Relaxed structures: KH3Cu2S2O10

One point defect at a time was put into KH3Cu2S2O10: O vacancy (site 3 of 4); Cu interstitial. The perfect cell has 36 atoms. Its lattice was held, and the atoms relaxed.

A neutral O vacancy (site 3 of 4) in KH3Cu2S2O10 (C2/m), 36-atom cell, spin-polarized, relaxed in r2SCAN:
35
Lattice="0 -6.2459 0 -0.7968 3.123 -6.7959 8.9635 0 0.0522" pbc="T T T"
O 1.987 -3.123 -6.726
K 3.665 0 -6.735
S 6.684 0 -5.336
S 2.085 -3.123 -5.239
H 5.277 -3.123 -4.931
O 2.961 -1.884 -4.889
O 7.456 -1.229 -4.945
O 7.456 1.229 -4.945
O 2.961 1.884 -4.889
H 0.794 0 -4.821
O 5.391 0 -4.615
O 5.224 -3.123 -3.95
O 0.676 0 -3.854
H 6.192 -3.123 -3.54
Cu 4.076 -1.563 -3.375
Cu 4.076 1.563 -3.375
Cu 8.542 -1.538 -3.34
Cu 8.542 1.538 -3.34
H 1.984 0 -3.207
O 7.502 -3.123 -2.92
O 2.941 0 -2.775
O 2.829 -3.123 -2.11
O 7.285 0 -2.106
O 0.754 -4.348 -1.867
H 7.399 -3.123 -1.949
O 0.754 -1.898 -1.867
O 5.21 -5.021 -1.823
O 5.21 -1.225 -1.823
H 2.861 0 -1.793
S 1.507 -3.123 -1.441
S 5.973 0 -1.417
O 1.651 -3.123 0.003
O 7.284 -3.123 0.021
K 0.024 0 -0.019
O 6.158 0 0.024

A neutral O vacancy (site 3 of 4) in KH3Cu2S2O10 (C2/m), 36-atom cell, spin-polarized, relaxed in PBEsol:
35
Lattice="0 -6.2753 0 -0.7568 3.1376 -6.6989 9.0027 0 -0.006" pbc="T T T"
O 5.466 -3.138 -6.658
O 0.923 0 -6.656
K 3.721 0 -6.673
S 6.757 0 -5.333
S 2.134 -3.138 -5.219
O 7.544 -1.236 -4.957
O 7.544 1.236 -4.957
H 5.302 -3.138 -4.913
O 3.006 -1.89 -4.87
O 3.006 1.89 -4.87
H 0.792 0 -4.786
O 5.468 0 -4.6
O 5.255 -3.138 -3.911
O 0.704 0 -3.797
H 6.263 -3.138 -3.497
Cu 4.127 -1.568 -3.359
Cu 4.127 1.568 -3.359
Cu 8.593 -1.543 -3.345
Cu 8.593 1.543 -3.345
H 2.005 0 -3.208
O 7.542 -3.138 -2.932
O 2.997 0 -2.781
O 2.815 -3.138 -2.107
O 7.322 0 -2.116
H 7.463 -3.138 -1.941
O 5.238 -5.042 -1.794
O 0.733 -4.371 -1.808
O 0.733 -1.904 -1.808
O 5.238 -1.234 -1.794
H 2.932 0 -1.776
S 1.506 -3.138 -1.408
S 6.013 0 -1.408
O 7.304 -3.138 -0.081
K 0.029 0 -0.013
O 2.787 0 -0.017

A neutral O vacancy (site 3 of 4) in KH3Cu2S2O10 (C2/m), 36-atom cell, spin-polarized, relaxed in r2SCAN+D3(BJ):
35
Lattice="0 -6.2065 0 -0.8054 3.1032 -6.7369 8.9214 0 0.068" pbc="T T T"
O 1.961 -3.103 -6.686
O 5.33 -3.103 -6.678
O 0.836 0 -6.705
K 3.636 0 -6.665
S 6.642 0 -5.291
S 2.05 -3.103 -5.198
H 5.248 -3.103 -4.894
O 7.412 -1.227 -4.901
O 7.412 1.227 -4.901
O 2.921 -1.867 -4.844
H 0.799 0 -4.798
O 2.921 1.867 -4.844
O 5.351 0 -4.569
O 5.191 -3.103 -3.912
O 0.676 0 -3.831
H 6.158 -3.103 -3.496
Cu 4.048 -4.653 -3.335
Cu 4.048 -1.554 -3.335
Cu 8.5 -1.531 -3.3
Cu 8.5 1.531 -3.3
H 1.965 0 -3.177
O 7.455 -3.103 -2.873
O 2.92 0 -2.736
O 2.823 -3.103 -2.077
O 7.258 0 -2.071
H 7.353 -3.103 -1.902
O 5.186 -4.982 -1.787
O 0.75 -4.327 -1.841
O 0.75 -1.88 -1.841
O 5.186 -1.224 -1.787
H 2.838 0 -1.752
S 1.5 -3.103 -1.412
S 5.947 0 -1.383
O 7.247 -3.103 0.008
K 0.026 0 -0.018

A neutral Cu interstitial in KH3Cu2S2O10 (C2/m), 36-atom cell, spin-polarized, relaxed in r2SCAN:
37
Lattice="0 -6.2459 0 -0.7968 3.123 -6.7959 8.9635 0 0.0522" pbc="T T T"
O 0.892 -0.121 -6.772
S 6.752 0.027 -5.551
S 2.101 -3.131 -5.362
Cu 4.978 2.111 -5.205
O 7.36 -1.242 -5.072
O 7.554 1.198 -5.113
O 2.849 1.849 -5.001
O 2.871 -1.953 -4.882
H 0.821 -0.096 -4.881
O 5.393 0.146 -4.927
O 0.783 -3.173 -4.705
H 5.894 -2.084 -4.536
O 5.403 -2.707 -3.967
O 0.658 -0.1 -3.92
Cu -0.393 -1.638 -3.458
Cu -0.371 1.471 -3.47
H 6.492 -3.074 -3.237
Cu 3.98 -1.642 -3.242
H 1.833 -0.21 -3.193
Cu 3.717 1.482 -3.23
O 7.487 -3.211 -2.851
O 2.762 -0.228 -2.686
O 7.217 -0.146 -2.182
O 2.8 -3.21 -2.117
O 5.214 -5.061 -1.97
H 7.445 -3.195 -1.867
O 0.735 -4.429 -1.847
O 0.74 -1.986 -1.803
O 5.105 -1.242 -1.659
H 2.637 -0.23 -1.715
S 5.931 -0.018 -1.477
S 1.479 -3.213 -1.415
O 7.405 -3.104 -0.2
K -0.015 -0.014 -0.118
O 2.768 -6.181 -0.014
O 6.171 -6.095 -0.023
K 4.418 -3.432 -0.037

A neutral Cu interstitial in KH3Cu2S2O10 (C2/m), 36-atom cell, spin-polarized, relaxed in PBEsol:
37
Lattice="0 -6.2753 0 -0.7568 3.1376 -6.6989 9.0027 0 -0.006" pbc="T T T"
O 0.991 -0.145 -6.638
S 6.806 0.045 -5.54
S 2.155 -3.16 -5.321
O 7.664 1.197 -5.145
Cu 5.026 2.15 -5.107
O 7.38 -1.248 -5.049
O 2.923 1.845 -4.955
O 2.946 -1.971 -4.882
H 0.811 -0.114 -4.863
O 5.457 0.216 -4.887
O 0.847 -3.195 -4.634
H 5.989 -2.056 -4.509
O 5.475 -2.685 -3.93
O 0.67 -0.116 -3.879
Cu -0.372 -1.656 -3.397
Cu -0.342 1.48 -3.427
H 6.539 -3.068 -3.24
Cu 4.012 -1.64 -3.233
H 1.807 -0.214 -3.23
Cu 3.725 1.467 -3.173
O 7.57 -3.23 -2.873
O 2.785 -0.233 -2.704
O 7.23 -0.144 -2.208
O 2.823 -3.232 -2.113
O 5.221 -5.078 -1.942
H 7.543 -3.219 -1.868
O 0.749 -4.458 -1.802
O 0.76 -1.998 -1.742
H 2.671 -0.246 -1.714
O 5.109 -1.246 -1.643
S 5.952 -0.022 -1.477
S 1.508 -3.237 -1.383
O 7.381 -3.132 -0.289
K 4.45 -3.414 -0.062
O 2.752 0.019 -0.074
K 8.982 -0.002 -0.123
O 6.22 -6.139 -0.017

A neutral Cu interstitial in KH3Cu2S2O10 (C2/m), 36-atom cell, spin-polarized, relaxed in r2SCAN+D3(BJ):
37
Lattice="0 -6.2065 0 -0.8054 3.1032 -6.7369 8.9214 0 0.068" pbc="T T T"
O 0.883 -0.103 -6.683
S 6.698 0.025 -5.48
S 2.078 -3.11 -5.327
Cu 4.932 2.091 -5.174
O 7.322 -1.245 -5.027
O 7.495 1.194 -5.038
O 2.822 1.824 -4.984
H 0.812 -0.09 -4.855
O 2.854 -1.942 -4.841
O 5.346 0.123 -4.843
O 0.766 -3.158 -4.662
H 5.872 -2.09 -4.492
O 5.381 -2.706 -3.916
O 0.654 -0.102 -3.893
Cu -0.397 -1.634 -3.43
Cu -0.377 1.457 -3.423
H 6.445 -3.064 -3.197
Cu 3.966 -1.63 -3.206
H 1.814 -0.212 -3.177
Cu 3.682 1.473 -3.201
O 7.447 -3.195 -2.802
O 2.744 -0.228 -2.662
O 7.196 -0.148 -2.156
O 2.791 -3.188 -2.089
O 5.202 -5.013 -1.965
O 0.732 -4.406 -1.805
H 7.403 -3.173 -1.818
O 0.733 -1.967 -1.776
H 2.616 -0.227 -1.692
O 5.083 -1.228 -1.621
S 5.909 -0.005 -1.456
S 1.473 -3.188 -1.383
O 7.345 -3.065 -0.186
O 2.745 -6.122 -0.034
O 6.148 -6.023 -0.005
K 4.409 -3.411 -0.033
K 8.902 -0.031 -0.042
